Relaxed point defects in Ba7SrTi8O24 (I4mm)

Each is one defect in a periodic cell, named by the atoms that it adds and removes. Nearby atoms may have rearranged, and its site needn't be the most stable one. Unless it was free, the lattice is the bulk crystal's, which may come from another functional.

One interstitial N atom (Ba14NO48Sr2Ti16, charge +3), loosely relaxed in r2SCAN:
81
Lattice="3.9639 -3.9639 8.1763 -3.9639 3.9639 8.1763 -7.9278 -7.9278 0" pbc="T T T"
Ti -6.242 -6.241 1.604
O -4.187 -5.806 1.917
O -5.809 -4.183 1.916
Ti -2.002 -2.015 2.097
N -4.884 -4.881 2.759
O -5.73 -5.728 3.572
O -1.988 -1.986 3.94
Ba -0.017 -0.022 4.041
Ba -0.008 -3.942 4.077
Ba -3.943 -0.012 4.077
Sr -3.727 -3.73 4.49
O -7.86 -5.901 5.947
O -5.905 -7.852 5.953
O -3.951 -5.883 6.004
O -5.887 -3.947 6.009
O 0.011 -1.942 6.014
O -1.945 0.014 6.017
O -1.934 -3.937 6.109
Ti 1.993 -1.998 6.116
O -3.942 -1.932 6.104
Ti -1.992 1.988 6.117
Ti -1.985 -5.952 6.176
Ti -5.916 -5.92 6.226
Ti -5.947 -1.99 6.175
Ti -1.928 -1.933 6.252
O -5.94 -9.889 7.956
O -1.978 -5.987 8.034
O -9.891 -5.938 7.956
O -5.933 -5.931 8.044
O -5.989 -1.975 8.031
Ba -7.909 -7.908 8.112
Ba -3.99 -7.909 8.068
Ba -7.908 -3.992 8.07
Ba 0.017 -3.973 8.117
O -1.952 -1.951 8.083
Ba -3.968 0.017 8.118
Ba -3.948 -3.95 8.185
O -4.039 -9.946 10.042
O -9.954 -4.038 10.043
O -5.967 -7.916 10.126
O -7.926 -5.963 10.12
O -3.937 -6 10.127
O -0.008 -5.976 10.1
O -1.971 -3.979 10.148
O 1.955 -3.96 10.111
O -6.003 -3.925 10.131
O -3.98 -1.97 10.146
O -0.018 -1.963 10.12
O -5.979 -0.004 10.106
O -1.968 -0.018 10.122
O -3.97 1.956 10.106
Ti -5.966 -5.976 10.237
Ti -1.927 -5.842 10.269
Ti 1.891 -2.001 10.259
Ti -5.842 -1.937 10.27
Ti -1.937 -1.939 10.265
Ti -1.986 1.89 10.262
O -5.969 -5.966 12.13
O -1.918 -6.008 12.096
O -1.952 -1.95 12.098
O 1.961 -1.962 12.084
O -6.009 -1.916 12.099
O -1.965 1.963 12.086
Ba -3.937 -7.933 12.179
Ba -3.97 -3.974 12.218
Ba -7.935 -3.941 12.18
Sr -0.006 -0.009 12.266
O -5.966 -7.922 14.117
O -7.926 -5.963 14.115
Ti -5.974 -5.979 14.137
O 0.013 -1.959 14.136
O -1.962 0.018 14.142
O -3.975 -5.965 14.177
O -5.968 -3.97 14.181
O -1.987 -3.963 14.163
O -3.967 -1.986 14.16
Ti -2.001 -2.007 14.278
O -6.034 -6.032 16.148
O -2.002 -2 16.132
Ba -3.952 -3.951 16.219
Ba -0.106 -0.112 16.192

One interstitial N atom (Ba14NO48Sr2Ti16, atomic moments summing to 0.7 μB), loosely relaxed in r2SCAN:
81
Lattice="3.9639 -3.9639 8.1763 -3.9639 3.9639 8.1763 -7.9278 -7.9278 0" pbc="T T T"
Ti -6.117 -5.936 2.036
Ti -2.002 -2.069 2.047
O -3.65 -5.029 2.203
O -5.946 -5.917 3.874
O -2.04 -2.039 3.907
Ba -0.035 -0.036 4.004
Sr -4.027 -3.873 4.291
O -3.99 -5.919 5.927
O -5.96 -7.921 5.956
O -7.952 -5.949 5.953
O -2.035 -3.961 5.957
O -5.949 -3.947 5.998
O -4 -1.992 6.009
O -0.026 -2.004 5.964
O -1.998 -0.004 5.965
Ti -5.95 -6.008 6.093
Ti -1.991 -5.99 6.085
Ti 1.988 -2.054 6.098
Ti -1.97 -2.033 6.117
Ti -2 1.932 6.087
Ti -5.961 -2.024 6.164
O -5.954 -5.977 7.945
O -2.006 -5.962 7.943
O 1.956 -2.006 7.945
O -1.996 1.958 7.945
O -5.985 -1.984 8.023
O -1.979 -2.013 7.967
Ba -4.005 -7.949 8.089
Ba -7.943 -4.06 8.05
Ba -3.961 -4.01 8.133
Ba -0.01 -4.004 8.109
Ba -3.932 -0.015 8.08
Ba -0.007 -0.028 8.101
O -2.067 -7.982 10.025
N -8.008 -2.264 9.997
O -5.651 0.087 10.026
O -4.024 -9.963 10.073
O -5.978 -7.969 10.083
O -7.93 -5.986 10.075
O -3.964 -6.005 10.095
O -0.002 -6.048 10.071
O -9.937 -4.008 10.097
O -5.891 -4.043 10.097
O -1.964 -4.027 10.099
O 1.942 -3.964 10.092
O -3.938 -2.039 10.078
O -0.022 -1.995 10.075
O -1.978 -0.045 10.089
O -3.922 2.033 10.101
Ti -5.972 -5.971 10.231
Ti -1.983 -5.992 10.224
Ti -5.89 -2.003 10.221
Ti -1.984 -1.971 10.227
Ti 1.9 -2.013 10.232
Ti -2.002 1.99 10.231
O -5.998 -6.009 12.085
O -1.953 -6.028 12.074
O -5.92 -2.023 12.07
O -1.957 -1.978 12.076
O 1.918 -1.968 12.083
O -1.953 1.927 12.085
Ba -3.998 -7.94 12.19
Ba -7.942 -4.009 12.2
Ba -3.962 -4.005 12.18
Ba -0.019 -4.003 12.181
Ba -3.964 -0.021 12.187
Sr -0.01 -0.014 12.218
O -5.995 -7.93 14.135
O -7.953 -5.976 14.13
O -3.983 -1.973 14.148
O -0.022 -1.967 14.119
O -1.962 -0.002 14.125
O -3.988 -5.963 14.163
O -5.977 -3.963 14.151
O -1.998 -3.967 14.158
Ti -5.974 -6.011 14.288
Ti -1.967 -2.018 14.27
O -5.991 -5.976 16.137
O -1.985 -1.985 16.121
Ba -3.996 -3.935 16.181
Ba -0.029 -0.04 16.285

One interstitial N atom (Ba14NO48Sr2Ti16, charge +2, atomic moments summing to 0.8 μB), loosely relaxed in r2SCAN:
81
Lattice="3.9639 -3.9639 8.1763 -3.9639 3.9639 8.1763 -7.9278 -7.9278 0" pbc="T T T"
Ti -6.095 -5.931 2.048
Ti -1.997 -1.832 2.048
N -3.489 -4.436 2.225
O -5.907 -5.863 3.876
O -2.068 -2.025 3.876
Ba -7.924 -7.928 4.042
Sr -4.072 -3.858 4.47
O -5.954 -7.929 5.985
O -7.94 -5.946 5.992
O -3.985 -5.918 5.966
O -2.025 -3.964 5.967
O -3.981 -1.978 6.049
O -0.017 -1.987 5.979
O -1.996 -0.008 5.996
Ti -5.939 -9.89 6.129
Ti -9.924 -5.902 6.133
Ti -1.995 -5.901 6.076
O -5.963 -3.967 6.05
Ti -5.963 -5.935 6.158
Ti -5.954 -1.953 6.207
Ti -1.969 -1.937 6.155
O -2.001 -5.928 7.93
O -5.955 -5.959 7.998
O -5.919 -2.012 8.039
O -1.969 -1.974 7.997
O 1.977 -1.977 7.975
O -2 1.999 7.989
Ba -7.936 -7.912 8.1
Ba -3.971 -7.908 8.083
Ba -7.947 -3.97 8.093
Ba -3.912 -4.009 8.124
Ba -0.012 -3.95 8.081
Ba -3.952 0.025 8.092
O -2.041 -7.901 10.024
O -0.026 -5.884 10.018
O -7.769 -1.757 10.026
O -6.168 -0.158 10.027
O -3.986 -9.896 10.116
O -5.971 -7.94 10.101
O -7.953 -5.952 10.098
O -4.011 -5.943 10.117
O -5.965 -4.003 10.092
O -9.86 -3.868 10.096
O -1.984 -3.915 10.12
O 1.97 -3.941 10.118
O -3.924 -1.961 10.09
O 0.013 -1.956 10.099
O -1.973 0.028 10.101
O -4.058 1.934 10.093
Ti -1.902 -6.026 10.235
Ti -5.723 -2.204 10.228
Ti -1.911 1.912 10.232
Ti -5.91 -6.023 10.258
Ti -1.905 -2.018 10.257
Ti 1.924 -1.924 10.269
O -5.991 -5.996 12.09
O -1.927 -6.003 12.079
O -5.913 -2.018 12.05
O -1.935 -1.939 12.09
O 1.936 -1.939 12.089
O -1.971 1.971 12.074
Ba -3.953 -7.914 12.243
Ba -7.949 -3.95 12.209
Ba -3.903 -4.022 12.24
Ba -0.014 -3.974 12.244
Ba -3.975 0.023 12.207
Sr -7.944 -7.906 12.297
O -7.944 -5.979 14.137
O -5.979 -3.986 14.136
O -3.969 -1.963 14.13
O -1.967 0 14.143
O -5.986 -7.939 14.156
O -3.971 -5.957 14.188
O -1.986 -3.978 14.193
O -0.008 -1.957 14.153
Ti -5.978 -5.93 14.296
Ti -1.966 -1.924 14.294
Ba -4.044 -3.875 16.067
O -5.96 -5.936 16.156
O -1.992 -1.968 16.154
Ba -7.929 -7.92 16.294
